Relaxed surfaces of RhTi3Mn2 (P-3m1)

Miller indices refer to the conventional cell with roughly a = 4.3 Å, c = 5.2 Å. A slab's termination, or an adsorbate's site, needn't be the most stable one. Unless it was free, the lattice is the bulk crystal's, which may come from another functional.

A (10-12) slab (10 Mn, 5 Rh and 15 Ti atoms, net moment 12.1 μB), relaxed in r2SCAN:
30
Lattice="4.2566 0 0 0 9.0394 0 0 0 23.3206" pbc="T T F"
Ti 2.128 7.547 7.184
Mn 0 0.022 7.332
Ti 2.128 1.609 7.325
Ti 2.128 4.5 7.311
Rh 0 3.012 7.496
Mn 0 6.094 7.465
Mn 2.128 6.041 9.374
Rh 2.128 0.047 9.473
Mn 2.128 3.064 9.512
Ti 0 4.498 9.536
Ti 0 1.595 9.606
Ti 0 7.597 9.552
Ti 2.128 4.481 11.598
Mn 0 0.026 11.655
Ti 2.128 1.533 11.66
Mn 0 3.039 11.665
Rh 0 6.052 11.66
Ti 2.128 7.624 11.722
Ti 0 1.47 13.715
Mn 2.128 0.001 13.809
Rh 2.128 3.018 13.847
Ti 0 4.508 13.769
Ti 0 7.607 13.785
Mn 2.128 6.064 13.947
Rh 0 0.053 15.825
Mn 0 6.011 15.856
Ti 2.128 1.457 15.995
Mn 0 3.044 15.988
Ti 2.128 7.605 16.01
Ti 2.128 4.558 16.137

A (0001) slab (8 Mn, 4 Rh and 12 Ti atoms, net moment 9.6 μB), relaxed in r2SCAN:
24
Lattice="4.2566 0 0 0 7.3726 0 0 0 25.1605" pbc="T T F"
Rh 0 0.003 7.606
Ti 2.128 1.409 8.104
Ti 0 4.728 8.128
Mn 2.128 6.192 9.017
Mn 0 2.423 9.177
Ti 2.128 3.703 9.798
Ti 0 7.366 9.957
Mn 2.128 1.227 10.735
Mn 0 4.915 10.678
Ti 0 2.471 11.674
Ti 2.128 6.137 11.679
Rh 2.128 3.697 12.548
Rh 0 7.362 12.613
Ti 2.128 1.216 13.486
Ti 0 4.922 13.481
Mn 0 2.46 14.425
Mn 2.128 6.143 14.483
Ti 2.128 3.692 15.204
Ti 0 7.355 15.363
Mn 2.128 1.263 15.984
Mn 0 4.867 16.144
Ti 2.128 6.331 17.032
Ti 0 2.278 17.057
Rh 2.128 3.683 17.554

A (11-20) slab (10 Mn, 5 Rh and 15 Ti atoms, net moment 12.8 μB), relaxed in r2SCAN:
30
Lattice="5.2302 0 0 0 7.3726 0 0 0 23.2131" pbc="T T F"
Ti 0.829 2.418 7.106
Ti 4.401 4.955 7.106
Ti 2.615 0 7.209
Mn 3.429 2.493 7.287
Mn 1.801 4.88 7.287
Rh 0 0 7.403
Mn 1.819 1.246 9.381
Ti 4.345 1.23 9.429
Rh 0 3.686 9.399
Ti 0.885 6.142 9.429
Mn 3.411 6.126 9.381
Ti 2.615 3.686 9.464
Rh 0 0 11.607
Ti 2.615 0 11.607
Ti 0.898 2.471 11.607
Mn 3.439 2.455 11.607
Mn 1.791 4.918 11.607
Ti 4.332 4.902 11.607
Ti 2.615 3.686 13.75
Mn 1.819 1.246 13.832
Ti 4.345 1.23 13.784
Rh 0 3.686 13.814
Ti 0.885 6.142 13.784
Mn 3.411 6.126 13.832
Rh 0 0 15.81
Mn 3.429 2.493 15.926
Mn 1.801 4.88 15.926
Ti 2.615 0 16.004
Ti 0.829 2.418 16.107
Ti 4.401 4.955 16.107

A (10-10) slab (6 Mn, 3 Rh and 9 Ti atoms, net moment 6.6 μB), relaxed in r2SCAN:
18
Lattice="4.2566 0 0 0 5.2302 0 0 0 24.5301" pbc="T T F"
Mn 0 3.619 7.289
Ti 0 1.026 7.386
Rh 2.128 0.002 8.572
Ti 2.128 2.621 8.599
Mn 0 1.773 9.722
Ti 0 4.332 9.834
Ti 2.128 0.937 11.031
Mn 2.128 3.462 11.026
Rh 0 0 12.265
Ti 0 2.615 12.265
Mn 2.128 1.769 13.504
Ti 2.128 4.293 13.499
Ti 0 0.898 14.696
Mn 0 3.457 14.808
Ti 2.128 2.609 15.931
Rh 2.128 5.229 15.958
Ti 0 4.204 17.144
Mn 0 1.611 17.241

A (01-11) slab (8 Mn, 4 Rh and 12 Ti atoms, net moment 6 μB), relaxed in r2SCAN with the first 12 atoms held:
24
Lattice="4.2566 0 0 -2.1283 6.3988 0 0 0 25.2917" pbc="T T F"
Rh 2.128 2.124 10.377
Mn 0 4.277 10.363
Mn 2.128 6.369 10.392
Ti 0 2.074 11.915
Ti 2.128 4.297 11.853
Ti 0 6.385 11.884
Mn 0 0.002 13.376
Mn 2.128 2.094 13.405
Rh 0 4.247 13.391
Ti 2.128 0.021 14.866
Ti 0 2.11 14.897
Ti 2.128 4.198 14.929
Mn 2.128 2.043 7.033
Mn 0 4.297 7.048
Rh -2.128 6.398 7.525
Ti 0 2.166 8.85
Ti 2.128 4.279 8.884
Ti 0 6.333 8.95
Mn 2.128 2.1 16.474
Mn 0 4.25 16.475
Rh 2.128 6.372 16.459
Ti 0 6.383 17.829
Ti 0 2.273 17.874
Ti 2.128 4.079 17.869

A (10-13) slab (28 Mn, 14 Rh and 42 Ti atoms, net moment 34.1 μB), relaxed in r2SCAN:
84
Lattice="8.5131 0 0 2.1283 12.2333 0 0 0 25.7323" pbc="T T F"
Rh 8.512 0.16 7.52
Ti 2.223 1.411 7.609
Ti 6.289 1.412 7.612
Mn 8.511 2.992 7.858
Mn 4.257 3.114 7.879
Ti 2.123 4.515 7.921
Ti 6.39 4.516 7.921
Mn 4.26 5.981 8.333
Mn 8.509 5.987 8.306
Ti 2.129 7.533 8.61
Ti 6.383 7.554 8.608
Rh 4.264 8.909 9.024
Rh 8.504 8.907 9.025
Ti 6.384 10.442 9.075
Ti 2.127 10.365 9.166
Mn 4.246 11.891 9.524
Mn 8.522 11.889 9.525
Ti 4.257 1.102 9.553
Ti 8.511 1.139 9.692
Mn 2.124 2.607 9.805
Mn 6.388 2.606 9.809
Ti 4.257 4.138 10.241
Ti 8.513 4.139 10.223
Rh 2.125 5.611 10.436
Rh 6.388 5.617 10.434
Ti 4.256 7.12 10.843
Ti 8.513 7.118 10.84
Mn 2.126 8.547 11.026
Mn 6.386 8.568 11.019
Ti 4.257 9.983 11.313
Ti 8.512 9.986 11.317
Mn 6.385 11.482 11.438
Mn 2.127 11.491 11.493
Ti 2.133 0.774 11.804
Ti 6.379 0.77 11.8
Rh 4.258 2.254 12.04
Rh 8.511 2.266 12.063
Ti 2.129 3.794 12.389
Ti 6.384 3.798 12.384
Mn 4.259 5.21 12.586
Mn 8.511 5.212 12.588
Ti 2.128 6.687 12.866
Ti 6.385 6.687 12.866
Mn 4.259 8.161 13.145
Mn 8.511 8.163 13.146
Ti 2.128 9.58 13.343
Ti 6.386 9.575 13.348
Rh 4.259 11.107 13.669
Rh 8.511 11.12 13.692
Ti 4.262 0.37 13.933
Ti 8.508 0.366 13.929
Mn 2.13 1.883 14.239
Mn 6.384 1.891 14.294
Ti 4.258 3.387 14.415
Ti 8.512 3.39 14.419
Mn 2.13 4.826 14.706
Mn 6.384 4.805 14.713
Ti 4.257 6.255 14.893
Ti 8.514 6.254 14.889
Rh 2.132 7.762 15.296
Rh 6.382 7.756 15.298
Ti 4.257 9.234 15.51
Ti 8.513 9.235 15.492
Mn 2.132 10.766 15.927
Mn 6.382 10.767 15.923
Ti 2.13 0 16.041
Ti 6.384 0.038 16.18
Mn 4.248 1.484 16.207
Mn 8.524 1.482 16.208
Ti 2.129 3.008 16.567
Ti 6.386 2.931 16.657
Rh 4.265 4.466 16.707
Rh 8.506 4.465 16.708
Ti 2.127 5.84 17.122
Ti 6.386 5.819 17.124
Mn 4.261 7.386 17.427
Mn 8.51 7.392 17.399
Ti 2.134 8.858 17.811
Ti 6.38 8.857 17.811
Mn 8.513 10.26 17.853
Mn 4.259 10.381 17.874
Ti 6.481 11.961 18.12
Ti 10.547 11.962 18.123
Rh 2.13 0.98 18.212

A (10-11) slab (8 Mn, 4 Rh and 12 Ti atoms, net moment 9.2 μB), relaxed in r2SCAN with the first 10 atoms held:
24
Lattice="4.2566 0 0 2.1283 6.3988 0 0 0 26.2359" pbc="T T F"
Mn 2.128 5.013 10.88
Ti 4.257 3.616 11.399
Rh 2.128 2.151 11.87
Ti 4.257 0.686 12.34
Mn 4.257 5.689 12.86
Ti 2.128 4.289 13.376
Mn 4.257 2.889 13.893
Ti 2.128 1.493 14.412
Rh 4.257 0.028 14.883
Ti 4.257 4.962 15.354
Ti 4.257 2.227 7.409
Mn 2.128 0.697 7.914
Ti 2.128 5.626 8.294
Rh 4.257 4.261 8.908
Ti 2.128 2.864 9.295
Mn 4.257 1.371 9.694
Ti 4.257 6.358 10.417
Mn 2.128 3.56 15.935
Ti 4.257 2.225 16.416
Mn 2.128 0.816 17.164
Ti 2.128 5.671 17.377
Rh 4.257 4.354 17.836
Ti 2.128 3.056 18.425
Mn 4.257 1.368 18.931

A (01-12) slab (10 Mn, 5 Rh and 15 Ti atoms, net moment 10.2 μB), relaxed in r2SCAN with the first 12 atoms held:
30
Lattice="4.2566 0 0 0 9.0394 0 0 0 25.2997" pbc="T T F"
Ti 0 2.54 10.816
Mn 2.128 7.014 10.881
Ti 2.128 0.466 11.616
Mn 0 5.032 11.551
Rh 2.128 3.007 12.282
Ti 0 7.526 12.282
Ti 2.128 5.547 12.949
Mn 0 0.981 13.014
Ti 0 3.473 13.749
Mn 2.128 8.039 13.684
Ti 2.128 1.493 14.415
Rh 0 6.013 14.415
Ti 2.128 3.386 7.289
Ti 0 1.551 7.917
Rh 2.128 5.966 8.208
Mn 0 3.897 8.654
Ti 2.128 8.471 8.753
Mn 2.128 1.996 9.329
Ti 0 6.494 9.474
Rh 0 9.027 10.113
Ti 2.128 4.552 10.173
Ti 0 8.575 15.036
Mn 2.128 3.957 15.32
Mn 0 2.109 15.91
Ti 2.128 6.6 15.867
Rh 2.128 0.039 16.458
Ti 0 4.571 16.762
Ti 2.128 2.566 17.372
Mn 0 7.39 17.554
Mn 2.128 5.349 18.215

A (20-21) slab (24 Mn, 12 Rh and 36 Ti atoms, net moment 29.3 μB), relaxed in r2SCAN:
72
Lattice="8.5131 0 0 2.1283 11.091 0 0 0 25.1302" pbc="T T F"
Mn 4.278 7.573 7.314
Mn 8.49 7.562 7.318
Rh 10.639 11.089 7.62
Ti 4.484 10.142 8.094
Ti 8.288 10.136 8.098
Ti 8.51 2.53 8.191
Ti 2.136 6.019 8.228
Ti 4.256 2.44 8.272
Ti 6.375 6.006 8.254
Mn 2.13 8.648 8.767
Mn 6.382 8.557 8.915
Rh 4.254 4.912 9.122
Rh 8.514 4.936 9.126
Mn 2.095 1.303 9.174
Mn 6.416 1.297 9.176
Ti 4.257 0.098 9.95
Ti 2.135 3.671 9.876
Ti 6.376 3.658 9.882
Ti 4.246 7.402 9.938
Ti 8.523 7.403 9.937
Ti 8.513 0.042 9.998
Mn 4.256 2.452 10.75
Mn 2.132 6.22 10.737
Mn 6.381 6.205 10.749
Mn 8.513 2.44 10.75
Rh 4.268 9.87 10.784
Rh 8.502 9.87 10.787
Ti 4.256 4.991 11.695
Ti 8.513 5.001 11.695
Ti 2.129 8.609 11.666
Ti 6.384 8.607 11.679
Ti 2.138 1.225 11.766
Ti 6.375 1.217 11.77
Mn 4.256 7.397 12.534
Mn 8.513 7.4 12.523
Mn 4.257 0.018 12.596
Mn 8.513 0.016 12.607
Rh 2.124 3.71 12.563
Rh 6.389 3.706 12.567
Ti 4.257 2.425 13.435
Ti 8.513 2.414 13.435
Ti 2.138 6.198 13.36
Ti 6.375 6.191 13.364
Ti 4.257 9.9 13.451
Ti 8.513 9.898 13.464
Rh 2.139 8.636 14.343
Rh 6.374 8.636 14.346
Mn 2.132 1.21 14.381
Mn 6.381 1.195 14.393
Mn 4.257 4.963 14.38
Mn 8.513 4.975 14.38
Ti 8.513 7.373 15.133
Ti 4.267 0.013 15.192
Ti 8.503 0.013 15.193
Ti 2.137 3.758 15.248
Ti 4.257 7.317 15.18
Ti 6.379 3.745 15.254
Rh 4.26 2.503 16.008
Rh 8.512 2.479 16.005
Mn 2.097 6.119 15.955
Mn 6.418 6.113 15.956
Mn 4.259 9.949 16.216
Mn 8.511 9.858 16.363
Ti 2.138 1.409 16.876
Ti 6.377 1.396 16.902
Ti 8.516 4.885 16.939
Ti 4.257 4.975 16.858
Ti 2.353 8.37 17.032
Ti 6.158 8.364 17.036
Rh 8.515 7.417 17.51
Mn 2.152 10.944 17.812
Mn 6.364 10.933 17.816

A (11-21) slab (24 Mn, 12 Rh and 36 Ti atoms, net moment 23.3 μB), relaxed in r2SCAN:
72
Lattice="6.7434 0 0 1.317 12.347 0 0 0 26.5279" pbc="T T F"
Rh 7.913 12.184 7.598
Ti 1.742 1.501 7.695
Ti 5.607 7.628 7.758
Mn 1.108 9.278 7.822
Mn 3.967 3.02 7.868
Mn 3.992 0.3 8.431
Ti 5.991 4.759 8.383
Ti 3.282 10.92 8.401
Mn 1.206 6.507 8.456
Ti 3.255 8.115 9.047
Ti 6.06 1.919 9.054
Rh 1.352 3.511 9.296
Rh 5.347 9.682 9.343
Ti 3.443 5.15 9.538
Ti 7.418 11.242 9.754
Mn 1.388 0.558 9.913
Mn 5.41 6.72 9.927
Ti 3.338 2.207 10.31
Ti 7.342 8.373 10.352
Mn 5.37 3.844 10.559
Mn 2.648 10.012 10.614
Ti 0.665 5.431 10.946
Ti 4.644 11.624 10.965
Rh 5.403 0.877 11.305
Rh 2.688 7.05 11.289
Ti 0.749 2.463 11.657
Ti 4.745 8.648 11.689
Mn 2.713 4.111 11.917
Mn 6.721 10.279 11.986
Ti 4.701 5.719 12.268
Ti 1.989 11.9 12.317
Mn 2.698 1.169 12.582
Mn 6.727 7.338 12.584
Ti 4.672 2.822 12.895
Ti 1.947 8.991 12.922
Rh 6.751 4.399 13.246
Rh 4.023 10.579 13.282
Ti 2.083 5.987 13.606
Ti 6.101 12.156 13.633
Mn 6.758 1.462 13.946
Mn 4.047 7.641 13.944
Ti 2.042 3.078 14.211
Ti 6.073 9.259 14.26
Mn 4.053 4.699 14.542
Mn 1.318 10.867 14.611
Ti 6.029 6.33 14.839
Ti 1.964 0.168 14.871
Rh 4.053 1.754 15.223
Rh 1.343 7.928 15.239
Ti 6.129 3.354 15.563
Ti 3.365 9.547 15.582
Mn 1.382 4.966 15.914
Mn 5.404 11.134 15.969
Ti 6.119 0.424 16.218
Ti 3.431 6.605 16.176
Mn 1.325 2.074 16.615
Mn 5.364 8.259 16.601
Ti 3.356 3.736 16.774
Ti 7.331 9.828 16.99
Rh 5.427 5.296 17.185
Rh 2.678 11.467 17.232
Ti 3.396 0.712 17.474
Ti 0.775 6.863 17.481
Mn 5.465 2.331 18.097
Ti 0.748 4.059 18.127
Mn 2.824 8.471 18.072
Ti 4.783 10.22 18.145
Mn 2.922 5.7 18.706
Mn 6.807 11.958 18.66
Ti 0.971 1.13 18.833
Ti 5.167 7.35 18.77
Rh 2.861 2.794 18.93

A (01-14) slab (18 Mn, 9 Rh and 27 Ti atoms, net moment 20.8 μB), relaxed in r2SCAN:
54
Lattice="4.2566 0 0 0 15.6453 0 0 0 24.6614" pbc="T T F"
Ti 0 7.65 7.222
Mn 0 5.072 7.339
Mn 0 10.234 7.32
Ti 0 12.95 7.304
Ti 0 2.463 7.504
Rh 0 15.599 7.634
Ti 2.128 11.292 8.436
Mn 2.128 8.637 8.519
Rh 2.128 3.445 8.628
Ti 2.128 6.051 8.638
Mn 2.128 13.809 8.641
Ti 2.128 0.848 8.722
Mn 0 12.184 9.669
Rh 0 6.91 9.835
Ti 0 9.491 9.816
Mn 0 1.766 9.866
Ti 0 14.818 9.911
Ti 0 4.282 9.992
Rh 2.128 10.415 11.037
Mn 2.128 0.003 11.102
Ti 2.128 2.603 11.124
Mn 2.128 5.21 11.093
Ti 2.128 13.017 11.098
Ti 2.128 7.765 11.184
Ti 0 0.921 12.291
Ti 0 6.074 12.331
Mn 0 8.675 12.301
Rh 0 13.897 12.331
Mn 0 3.474 12.36
Ti 0 11.227 12.371
Ti 2.128 4.383 13.478
Ti 2.128 9.545 13.537
Rh 2.128 1.734 13.624
Mn 2.128 6.938 13.568
Mn 2.128 12.146 13.559
Ti 2.128 14.776 13.564
Ti 0 7.866 14.669
Ti 0 2.658 14.845
Rh 0 5.239 14.826
Mn 0 10.383 14.796
Ti 0 12.975 14.75
Mn 0 15.609 14.993
Ti 2.128 11.3 15.939
Ti 2.128 6.098 16.023
Rh 2.128 8.704 16.034
Mn 2.128 13.985 16.021
Mn 2.128 3.511 16.143
Ti 2.128 0.856 16.226
Rh 0 12.194 17.027
Ti 0 9.685 17.157
Mn 0 1.915 17.341
Mn 0 7.076 17.323
Ti 0 4.499 17.44
Ti 0 14.843 17.357

A (21-32) slab (18 Mn, 9 Rh and 27 Ti atoms, net moment 20.4 μB), relaxed in r2SCAN:
54
Lattice="6.7434 0 0 -1.3698 9.8971 0 0 0 24.5885" pbc="T T F"
Mn 0.033 5.651 7.228
Ti 0.911 0.626 7.311
Ti 4.6 4.058 7.269
Mn 4.151 8.974 7.294
Ti 2.182 7.189 7.403
Rh 2.859 2.262 7.576
Mn 5.48 1.654 8.472
Ti 0.674 3.359 8.481
Mn 2.644 5.014 8.618
Ti 4.659 6.657 8.563
Rh -0.002 8.267 8.578
Ti 2.031 9.845 8.572
Mn 1.258 1.142 9.731
Rh 5.368 4.415 9.773
Ti 0.673 6.068 9.817
Mn 2.689 7.69 9.762
Ti 3.332 2.805 9.881
Ti 4.704 9.331 9.866
Ti 6.074 2.214 11.05
Mn 1.34 3.843 11.017
Rh 4.012 0.554 11.051
Ti 3.378 5.524 11.093
Mn 5.355 7.156 11.058
Ti 0.583 8.814 11.089
Mn 6.729 0.014 12.263
Ti 2.002 1.659 12.294
Mn 4.018 3.305 12.325
Ti 5.995 4.986 12.312
Rh 1.317 6.608 12.294
Ti 3.383 8.229 12.277
Ti 4.674 1.104 13.539
Rh -0.008 2.764 13.537
Ti 2.051 4.402 13.5
Mn 4.023 6.059 13.531
Ti -0.744 7.692 13.495
Mn 1.294 9.372 13.571
Ti 0.672 0.513 14.707
Ti 4.673 3.884 14.723
Mn -0.055 5.525 14.826
Ti 1.961 7.147 14.771
Rh 4.01 8.8 14.815
Mn 2.745 2.176 14.858
Ti 0.604 3.37 16.017
Rh 2.636 4.948 16.011
Ti 4.719 6.558 16.026
Mn -0.01 8.201 15.97
Mn 5.267 1.664 16.117
Ti 1.961 9.856 16.108
Rh 1.145 1.056 17.012
Ti 0.452 6.027 17.186
Ti 3.093 2.692 17.277
Mn 5.227 4.241 17.294
Ti 4.777 9.157 17.32
Mn 2.601 7.565 17.36

A (11-22) slab (14 Mn, 7 Rh and 21 Ti atoms, net moment 13.8 μB), relaxed in r2SCAN with the first 16 atoms held:
42
Lattice="6.7434 0 0 0 7.3726 0 0 0 26.2048" pbc="T T F"
Ti 6.085 0 11.186
Rh 2.713 3.686 11.186
Mn 6.742 2.458 11.72
Ti 3.432 6.144 11.771
Mn 4.085 1.229 12.302
Ti 0.651 4.915 12.252
Rh 1.37 0 12.837
Ti 4.741 3.686 12.837
Ti 2.088 2.458 13.421
Mn 5.398 6.144 13.371
Ti 6.051 1.229 13.903
Mn 2.741 4.915 13.953
Ti 3.398 0 14.487
Rh 0.026 3.686 14.487
Mn 4.055 2.458 15.022
Ti 0.745 6.144 15.072
Mn 1.243 4.416 7.122
Ti 1.97 7.008 7.87
Rh 5.386 3.65 8.064
Mn 2.743 2.294 8.267
Ti 6.028 6.049 8.42
Mn 0.057 1.244 8.752
Ti 3.368 4.857 8.952
Rh 4.052 7.334 9.516
Ti 0.667 3.695 9.601
Mn 1.318 6.154 9.989
Ti 4.773 2.431 10.188
Ti 2.019 1.199 10.604
Mn 5.421 4.923 10.627
Ti 4.697 4.907 15.5
Mn 1.394 1.228 15.66
Ti 2.084 3.694 16.14
Rh 5.415 7.36 16.163
Mn 2.72 6.214 16.73
Ti 6.03 2.471 16.751
Ti 3.391 1.234 17.34
Mn 0.118 4.967 17.28
Rh 4.035 3.786 17.71
Ti 0.756 0.202 17.753
Ti 4.93 6.024 18.355
Mn 1.359 2.742 18.5
Ti 2.115 5.344 18.799
